Relaxed structures: P-3m1 PtSe2(0001) on P63/mmc La(0001)

1 cell of PtSe2(0001) on 1 of La(0001), with [2-1-10] along [11-20]; the film is strained by +0.5% and +0.5% in the plane and −0.9% along its normal. The learned potential PET-MAD placed the film on the substrate, for up to three pairs of terminations. DFT then relaxed up to 6 Å on each side of the interface, with the rest of the substrate held and the rest of the film rigid, and the same atoms of each slab alone.

The interface (4 La, 3 Pt and 6 Se atoms), relaxed in r2SCAN+rVV10:
13
Lattice="3.7503 0 0 -1.8751 3.2478 0 0 0 38.4" pbc="T T F"
La 0.004 2.159 7.295
La -1.863 3.236 10.064
La -0.102 2.503 13.087
La 1.838 1.361 16.057
Se -0.034 0.287 18.204
Pt 1.827 1.381 19.661
Se -0.05 2.467 20.924
Se -0.056 0.316 23.421
Pt 1.819 1.399 24.712
Se -0.056 2.481 26.003
Se -0.054 0.314 28.694
Pt 1.823 1.396 29.969
Se -0.053 2.479 31.265

The strained slab of P-3m1 PtSe2(0001) alone (3 Pt and 6 Se atoms), relaxed in r2SCAN+rVV10:
9
Lattice="3.7503 0 0 -1.8751 3.2478 0 0 0 26.88" pbc="T T F"
Se -0.16 0.489 6.887
Pt 1.714 1.573 8.182
Se -0.162 2.654 9.458
Se -0.162 0.499 12.148
Pt 1.714 1.581 13.439
Se -0.162 2.664 14.731
Se -0.16 0.497 17.422
Pt 1.717 1.579 18.696
Se -0.159 2.661 19.993
